Relaxed structures: LaIr2SnSb

Films of LaIr2SnSb with (100) faces were cut to different thicknesses. Each has the bulk's composition, and bare surfaces. Indices refer to the conventional cell of the ordered crystal (P4/nmm). The in-plane lattice was held at the bulk's, and all atoms relaxed.

LaIr2SnSb (P4/nmm), relaxed in PBEsol:
{"group": "P4/nmm", "origin": 2, "cell": {"a": 4.394, "c": 11.011}, "sites": [["Ir", "2a", 0.25, 0.75, 0], ["Ir", "2c", 0.25, 0.25, 0.3642], ["La", "2c", 0.25, 0.25, 0.749], ["Sb", "2c", 0.25, 0.25, 0.1336], ["Sn", "2b", 0.25, 0.75, 0.5]]}

LaIr2SnSb (P4/nmm), relaxed in r2SCAN+SOC:
{"group": "P4/nmm", "origin": 2, "cell": {"a": 4.434, "c": 11.035}, "sites": [["Ir", "2a", 0.25, 0.75, 0], ["Ir", "2c", 0.25, 0.25, 0.3647], ["La", "2c", 0.25, 0.25, 0.7484], ["Sb", "2c", 0.25, 0.25, 0.1332], ["Sn", "2b", 0.25, 0.75, 0.5]]}

The (100) surface of LaIr2SnSb (P4/nmm), 4.4 Å film, relaxed in r2SCAN:
10
Lattice="4.4323 0 0 0 11.0412 0 0 0 15.1974" pbc="T T F"
Sn 2.211 5.079 5.91
Sb 0.001 1.75 6.211
La 0.003 8.229 6.702
Ir 2.218 0.414 7.145
Ir 4.426 4.327 7.192
Ir 2.226 6.714 8.005
Ir 0.002 10.628 8.052
La 2.217 2.812 8.495
Sb 2.219 9.291 8.986
Sn 0.009 5.962 9.287

The (100) surface of LaIr2SnSb (P4/nmm), 4.4 Å film, relaxed in PBEsol:
10
Lattice="4.3938 0 0 0 11.0103 0 0 0 15.1974" pbc="T T F"
Sn 2.195 5.044 5.891
Sb 0.001 1.767 6.229
La 0.003 8.187 6.711
Ir 2.199 0.429 7.147
Ir 4.391 4.335 7.208
Ir 2.203 6.675 7.99
Ir 0.002 10.581 8.05
La 2.198 2.823 8.486
Sb 2.199 9.243 8.969
Sn 0.006 5.966 9.307

The (100) surface of LaIr2SnSb (P4/nmm), 4.4 Å film, relaxed in r2SCAN+SOC:
10
Lattice="4.4339 0 0 0 11.0347 0 0 0 15.1974" pbc="T T F"
Sn 2.213 5.084 5.891
Sb 0.001 1.77 6.235
La 0.003 8.187 6.69
Ir 2.219 0.426 7.157
Ir 4.429 4.356 7.184
Ir 2.226 6.679 8.013
Ir 0.002 10.608 8.04
La 2.218 2.847 8.507
Sb 2.219 9.264 8.963
Sn 0.008 5.95 9.306

The (100) surface of LaIr2SnSb (P4/nmm), 6.6 Å film, relaxed in r2SCAN:
15
Lattice="4.4323 0 0 0 11.0412 0 0 0 17.3947" pbc="T T F"
Sn 2.219 5.492 6.213
Sb 0.002 1.422 6.253
Ir 0.002 4.041 6.525
La 0.002 8.128 6.717
Ir 2.219 0.301 6.889
La 2.219 2.736 8.697
Sn 0.002 5.462 8.697
Ir 2.219 7.024 8.697
Sb 2.219 9.57 8.697
Ir 0.002 10.935 8.697
Ir 2.219 0.301 10.506
La 0.002 8.128 10.678
Ir 0.002 4.041 10.87
Sb 0.002 1.422 11.142
Sn 2.219 5.492 11.182

The (100) surface of LaIr2SnSb (P4/nmm), 6.6 Å film, relaxed in PBEsol:
15
Lattice="4.3938 0 0 0 11.0103 0 0 0 17.3947" pbc="T T F"
Sn 2.199 5.485 6.216
Sb 0.002 1.442 6.26
Ir 0.002 4.032 6.529
La 0.002 8.096 6.754
Ir 2.199 0.322 6.952
La 2.199 2.755 8.697
Sn 0.002 5.433 8.697
Ir 2.199 6.972 8.697
Sb 2.199 9.501 8.697
Ir 0.002 10.87 8.697
Ir 2.199 0.322 10.442
La 0.002 8.096 10.641
Ir 0.002 4.032 10.866
Sb 0.002 1.442 11.135
Sn 2.199 5.485 11.179

The (100) surface of LaIr2SnSb (P4/nmm), 6.6 Å film, relaxed in r2SCAN+SOC:
15
Lattice="4.4339 0 0 0 11.0347 0 0 0 17.3947" pbc="T T F"
Sn 2.219 5.482 6.221
Sb 0.002 1.417 6.254
Ir 0.002 4.041 6.521
La 0.002 8.143 6.715
Ir 2.219 0.289 6.887
La 2.219 2.743 8.697
Sn 0.002 5.463 8.697
Ir 2.219 7.015 8.697
Sb 2.219 9.555 8.697
Ir 0.002 10.932 8.697
Ir 2.219 0.289 10.508
La 0.002 8.143 10.679
Ir 0.002 4.041 10.873
Sb 0.002 1.417 11.141
Sn 2.219 5.482 11.173

The (100) surface of LaIr2SnSb (P4/nmm), 8.8 Å film, relaxed in r2SCAN:
20
Lattice="4.4323 0 0 0 11.0412 0 0 0 19.5921" pbc="T T F"
Sb 0.003 0.99 6.178
Sn 2.219 5.295 6.209
Ir 0.003 3.723 6.492
La 0.003 8.378 6.788
Ir 2.219 10.917 6.861
La 2.219 2.588 8.297
Ir 2.219 6.872 8.466
Sn 0.003 5.343 8.642
Ir 0.003 10.868 8.693
Sb 2.219 9.431 8.986
Sb 0.003 1.61 10.606
Ir 2.219 0.173 10.899
Sn 2.219 5.699 10.95
Ir 0.003 4.169 11.127
La 0.003 8.454 11.295
Ir 0.003 0.125 12.731
La 2.219 2.664 12.804
Ir 2.219 7.318 13.1
Sn 0.003 5.747 13.383
Sb 2.219 10.051 13.414

The (100) surface of LaIr2SnSb (P4/nmm), 8.8 Å film, relaxed in PBEsol:
20
Lattice="4.3938 0 0 0 11.0103 0 0 0 19.5921" pbc="T T F"
Sb 0.003 0.967 6.195
Sn 2.2 5.248 6.22
Ir 0.003 3.666 6.511
La 0.003 8.366 6.833
Ir 2.2 10.84 6.901
La 2.2 2.549 8.291
Ir 2.2 6.833 8.455
Sn 0.003 5.298 8.641
Ir 0.003 10.815 8.71
Sb 2.2 9.368 9.032
Sb 0.003 1.642 10.56
Ir 2.2 0.195 10.882
Sn 2.2 5.712 10.951
Ir 0.003 4.177 11.137
La 0.003 8.461 11.301
Ir 0.003 0.17 12.691
La 2.2 2.645 12.759
Ir 2.2 7.345 13.081
Sn 0.003 5.763 13.372
Sb 2.2 10.043 13.397

The (100) surface of LaIr2SnSb (P4/nmm), 8.8 Å film, relaxed in r2SCAN+SOC:
20
Lattice="4.4339 0 0 0 11.0347 0 0 0 19.5921" pbc="T T F"
Sb 0.003 1.026 6.17
Sn 2.22 5.306 6.214
Ir 0.003 3.745 6.495
La 0.003 8.367 6.788
Ir 2.22 10.942 6.87
La 2.22 2.604 8.318
Ir 2.22 6.88 8.472
Sn 0.003 5.352 8.649
Ir 0.003 10.875 8.683
Sb 2.22 9.433 8.978
Sb 0.003 1.602 10.614
Ir 2.22 0.16 10.909
Sn 2.22 5.682 10.943
Ir 0.003 4.154 11.12
La 0.003 8.431 11.274
Ir 0.003 0.093 12.722
La 2.22 2.668 12.804
Ir 2.22 7.29 13.097
Sn 0.003 5.729 13.378
Sb 2.22 10.009 13.422
